Relaxed structures from a DFT study of MoO(OH)Cl2 adsorbed on Si-terminated hexagonal MoSi2(10-11)

They can include metastable forms and reference structures, such as a clean host or a free molecule. Learned potentials proposed many of the starting structures, and made any amorphous part.

A slab (Cl2HMo19O2Si42, net moment 0.5 μB), relaxed in rev-vdW-DF2 with the first 27 atoms held:
66
Lattice="10.3614 0 0 -1.1248 10.3002 0 0 0 22.5" pbc="T T F"
Si 4.466 0.665 6
Si 9.451 2.389 6.018
Si 7.545 4.098 6
Si 2.169 5.822 6.018
Si 0.262 7.532 6
Si 5.248 9.255 6.018
Si 1.502 1.751 6.596
Si 4.58 5.184 6.596
Si 7.659 8.617 6.596
Si 7.383 1.099 7.139
Mo 5.476 2.832 7.148
Si 0.1 4.532 7.139
Mo 8.555 6.265 7.148
Si 3.179 7.965 7.139
Mo 1.273 9.699 7.148
Mo 9.818 0.487 7.717
Mo 2.536 3.92 7.717
Mo 5.614 7.354 7.717
Si 3.408 1.566 8.296
Mo 8.417 3.292 8.287
Si 6.487 4.999 8.296
Mo 1.134 6.726 8.287
Si -0.796 8.433 8.296
Mo 4.213 10.159 8.287
Si 0.491 2.657 8.839
Si 3.57 6.09 8.839
Si 6.649 9.524 8.839
Si 1.387 0.369 9.369
Si 6.369 2.126 9.427
Si 4.464 3.797 9.384
Si 9.445 5.51 9.417
Si 7.545 7.23 9.374
Si 2.174 8.963 9.415
Si 8.766 1.462 10.062
Si 1.508 4.91 10.07
Si 4.577 8.336 10.066
Mo 2.388 2.551 10.492
Mo 5.425 5.968 10.481
Si 0.101 7.656 10.496
Si 4.243 0.797 10.559
Si 7.373 4.268 10.575
Mo 8.482 9.375 10.553
Mo 6.672 0.229 11.108
Mo 9.832 3.623 11.165
Mo 2.523 7.066 11.207
Mo 8.345 6.465 11.616
Mo 1.039 9.888 11.604
Mo 5.317 3.054 11.695
Si 3.394 4.706 11.808
Si 6.412 8.116 11.81
Si 0.246 1.239 11.852
Si 0.405 5.848 12.232
Si 7.782 2.546 12.325
Si 3.436 9.278 12.309
Si 8.577 0.197 12.684
Si -0.684 8.356 12.719
Si 1.498 3.494 12.849
Si 6.303 5.183 12.833
Si 4.588 6.846 12.832
Si 2.789 1.555 12.926
O 4.395 2.035 13.353
Mo 6.187 1.318 13.763
O 3.934 9.758 13.984
H 4.503 9.045 14.354
Cl 7.021 10.123 14.801
Cl 6.719 2.793 15.46

A slab (Cl2HMo19O2Si42), relaxed in rev-vdW-DF2 with the first 27 atoms held:
66
Lattice="10.3614 0 0 -1.1248 10.3002 0 0 0 22.5" pbc="T T F"
Si 4.466 0.665 6
Si 9.451 2.389 6.018
Si 7.545 4.098 6
Si 2.169 5.822 6.018
Si 0.262 7.532 6
Si 5.248 9.255 6.018
Si 1.502 1.751 6.596
Si 4.58 5.184 6.596
Si 7.659 8.617 6.596
Si 7.383 1.099 7.139
Mo 5.476 2.832 7.148
Si 0.1 4.532 7.139
Mo 8.555 6.265 7.148
Si 3.179 7.965 7.139
Mo 1.273 9.699 7.148
Mo 9.818 0.487 7.717
Mo 2.536 3.92 7.717
Mo 5.614 7.354 7.717
Si 3.408 1.566 8.296
Mo 8.417 3.292 8.287
Si 6.487 4.999 8.296
Mo 1.134 6.726 8.287
Si -0.796 8.433 8.296
Mo 4.213 10.159 8.287
Si 0.491 2.657 8.839
Si 3.57 6.09 8.839
Si 6.649 9.524 8.839
Si 1.379 0.375 9.375
Si 6.364 2.124 9.44
Si 4.456 3.8 9.381
Si 9.441 5.523 9.416
Si 7.547 7.237 9.372
Si 2.164 8.966 9.415
Si 8.755 1.478 10.087
Si 1.505 4.912 10.065
Si 4.558 8.332 10.08
Mo 2.382 2.552 10.496
Mo 5.43 5.971 10.473
Si 0.092 7.669 10.49
Si 4.239 0.786 10.582
Si 7.362 4.259 10.55
Mo 8.452 9.397 10.572
Mo 6.67 0.2 11.151
Mo 9.821 3.631 11.165
Mo 2.524 7.056 11.196
Mo 8.356 6.459 11.602
Mo 1.015 9.89 11.601
Mo 5.298 3.117 11.697
Si 3.352 4.702 11.818
Si 6.435 8.095 11.797
Si 0.216 1.237 11.887
Si 0.414 5.887 12.238
Si 3.373 9.253 12.404
Si 7.849 2.824 12.481
Si 6.324 5.248 12.816
Si 4.577 6.866 12.81
Si -0.753 8.398 12.75
Si 8.624 0.195 12.857
Si 2.789 1.551 12.938
Si 1.465 3.479 12.855
O 4.385 2.025 13.336
Mo 6.249 1.254 13.415
O 3.829 9.731 14.038
H 4.33 9.068 14.553
Cl 8.198 9.249 14.579
Cl 7.035 1.315 15.623

A slab (Cl2HMo19O2Si42, net moment 0.5 μB), relaxed in rev-vdW-DF2 with the first 27 atoms held:
66
Lattice="10.3614 0 0 -1.1248 10.3002 0 0 0 22.5" pbc="T T F"
Si 4.466 0.665 6
Si 9.451 2.389 6.018
Si 7.545 4.098 6
Si 2.169 5.822 6.018
Si 0.262 7.532 6
Si 5.248 9.255 6.018
Si 1.502 1.751 6.596
Si 4.58 5.184 6.596
Si 7.659 8.617 6.596
Si 7.383 1.099 7.139
Mo 5.476 2.832 7.148
Si 0.1 4.532 7.139
Mo 8.555 6.265 7.148
Si 3.179 7.965 7.139
Mo 1.273 9.699 7.148
Mo 9.818 0.487 7.717
Mo 2.536 3.92 7.717
Mo 5.614 7.354 7.717
Si 3.408 1.566 8.296
Mo 8.417 3.292 8.287
Si 6.487 4.999 8.296
Mo 1.134 6.726 8.287
Si -0.796 8.433 8.296
Mo 4.213 10.159 8.287
Si 0.491 2.657 8.839
Si 3.57 6.09 8.839
Si 6.649 9.524 8.839
Si 1.39 0.368 9.36
Si 6.368 2.097 9.424
Si 4.471 3.807 9.366
Si 9.442 5.551 9.44
Si 7.544 7.235 9.379
Si 2.155 8.965 9.427
Si 8.787 1.492 10.099
Si 1.474 4.903 10.08
Si 4.566 8.355 10.078
Mo 2.356 2.531 10.443
Mo 5.455 5.992 10.49
Mo 8.499 9.42 10.469
Si 4.268 0.831 10.578
Si 7.333 4.235 10.577
Si 0.067 7.69 10.614
Mo 6.711 0.214 11.208
Mo 9.793 3.664 11.173
Mo 2.528 7.067 11.168
Mo 5.218 3.046 11.601
Mo 1.048 9.917 11.601
Mo 8.361 6.505 11.673
Si 0.311 1.289 11.846
Si 6.454 8.162 11.797
Si 3.269 4.663 11.865
Si 3.448 9.318 12.24
Si 7.617 2.426 12.318
Si 0.478 5.854 12.317
Si 3.193 1.727 12.832
Si 4.53 6.949 12.826
Si 9.379 8.61 12.834
Si 7.659 10.284 12.81
Si 1.457 3.409 12.878
Si 5.83 5.013 12.931
O 7.425 5.537 13.344
O 8.114 2.983 13.949
Mo 9.214 4.88 13.862
H 8.696 2.328 14.395
Cl 0.438 3.566 15.177
Cl -0.711 6.641 15.307

A slab (Cl2HMo19O2Si42, net moment 0.5 μB), relaxed in rev-vdW-DF2 with the first 27 atoms held:
66
Lattice="10.3614 0 0 -1.1248 10.3002 0 0 0 22.5" pbc="T T F"
Si 4.466 0.665 6
Si 9.451 2.389 6.018
Si 7.545 4.098 6
Si 2.169 5.822 6.018
Si 0.262 7.532 6
Si 5.248 9.255 6.018
Si 1.502 1.751 6.596
Si 4.58 5.184 6.596
Si 7.659 8.617 6.596
Si 7.383 1.099 7.139
Mo 5.476 2.832 7.148
Si 0.1 4.532 7.139
Mo 8.555 6.265 7.148
Si 3.179 7.965 7.139
Mo 1.273 9.699 7.148
Mo 9.818 0.487 7.717
Mo 2.536 3.92 7.717
Mo 5.614 7.354 7.717
Si 3.408 1.566 8.296
Mo 8.417 3.292 8.287
Si 6.487 4.999 8.296
Mo 1.134 6.726 8.287
Si -0.796 8.433 8.296
Mo 4.213 10.159 8.287
Si 0.491 2.657 8.839
Si 3.57 6.09 8.839
Si 6.649 9.524 8.839
Si 1.392 0.373 9.366
Si 6.363 2.118 9.44
Si 4.465 3.802 9.379
Si 9.437 5.531 9.427
Si 7.547 7.234 9.36
Si 2.165 8.964 9.424
Si 8.756 1.469 10.079
Si 1.488 4.922 10.078
Si 4.583 8.358 10.098
Mo 8.514 9.397 10.442
Mo 2.376 2.559 10.49
Mo 5.42 5.986 10.469
Si 4.254 0.801 10.578
Si 7.35 4.256 10.615
Si 0.065 7.697 10.578
Mo 6.714 0.231 11.171
Mo 9.81 3.634 11.168
Mo 2.508 7.081 11.207
Mo 8.331 6.483 11.601
Mo 1.014 9.912 11.601
Mo 5.282 3.072 11.673
Si 3.376 4.729 11.798
Si 6.468 8.156 11.845
Si 0.19 1.229 11.864
Si 0.368 5.884 12.239
Si 7.76 2.417 12.318
Si 3.412 9.291 12.319
Si 1.45 3.515 12.825
Si 6.299 5.179 12.834
Si 4.581 6.854 12.809
Si 9.354 8.595 12.832
Si 2.749 1.58 12.931
Si 7.615 10.274 12.877
O 4.343 2.101 13.345
Mo 6.131 1.443 13.862
O 3.904 9.848 13.95
H 4.484 9.191 14.399
Cl 7.717 0.115 15.168
Cl 6.574 3.197 15.313

A slab (Cl2HMo19O2Si42), relaxed in rev-vdW-DF2 with the first 27 atoms held:
66
Lattice="10.3614 0 0 -1.1248 10.3002 0 0 0 22.5" pbc="T T F"
Si 4.466 0.665 6
Si 9.451 2.389 6.018
Si 7.545 4.098 6
Si 2.169 5.822 6.018
Si 0.262 7.532 6
Si 5.248 9.255 6.018
Si 1.502 1.751 6.596
Si 4.58 5.184 6.596
Si 7.659 8.617 6.596
Si 7.383 1.099 7.139
Mo 5.476 2.832 7.148
Si 0.1 4.532 7.139
Mo 8.555 6.265 7.148
Si 3.179 7.965 7.139
Mo 1.273 9.699 7.148
Mo 9.818 0.487 7.717
Mo 2.536 3.92 7.717
Mo 5.614 7.354 7.717
Si 3.408 1.566 8.296
Mo 8.417 3.292 8.287
Si 6.487 4.999 8.296
Mo 1.134 6.726 8.287
Si -0.796 8.433 8.296
Mo 4.213 10.159 8.287
Si 0.491 2.657 8.839
Si 3.57 6.09 8.839
Si 6.649 9.524 8.839
Si 1.392 0.373 9.366
Si 6.363 2.117 9.441
Si 4.465 3.802 9.378
Si 9.438 5.53 9.426
Si 7.547 7.234 9.359
Si 2.165 8.964 9.424
Si 8.756 1.468 10.078
Si 1.488 4.921 10.078
Si 4.584 8.359 10.099
Mo 8.513 9.397 10.443
Mo 2.377 2.559 10.491
Mo 5.421 5.986 10.47
Si 4.253 0.8 10.576
Si 7.351 4.255 10.615
Si 0.065 7.697 10.577
Mo 6.715 0.232 11.177
Mo 9.811 3.633 11.169
Mo 2.508 7.081 11.207
Mo 8.332 6.482 11.601
Mo 1.014 9.91 11.6
Mo 5.285 3.07 11.674
Si 3.377 4.727 11.797
Si 6.468 8.155 11.845
Si 0.191 1.231 11.86
Si 0.369 5.885 12.24
Si 7.762 2.416 12.318
Si 3.411 9.288 12.316
Si 1.454 3.518 12.824
Si 6.298 5.181 12.834
Si 4.579 6.853 12.81
Si 9.356 8.59 12.832
Si 2.74 1.577 12.934
Si 7.622 10.272 12.873
O 4.342 2.096 13.34
Mo 6.124 1.449 13.857
O 3.909 9.849 13.944
H 4.494 9.193 14.389
Cl 7.711 0.118 15.162
Cl 6.585 3.185 15.317
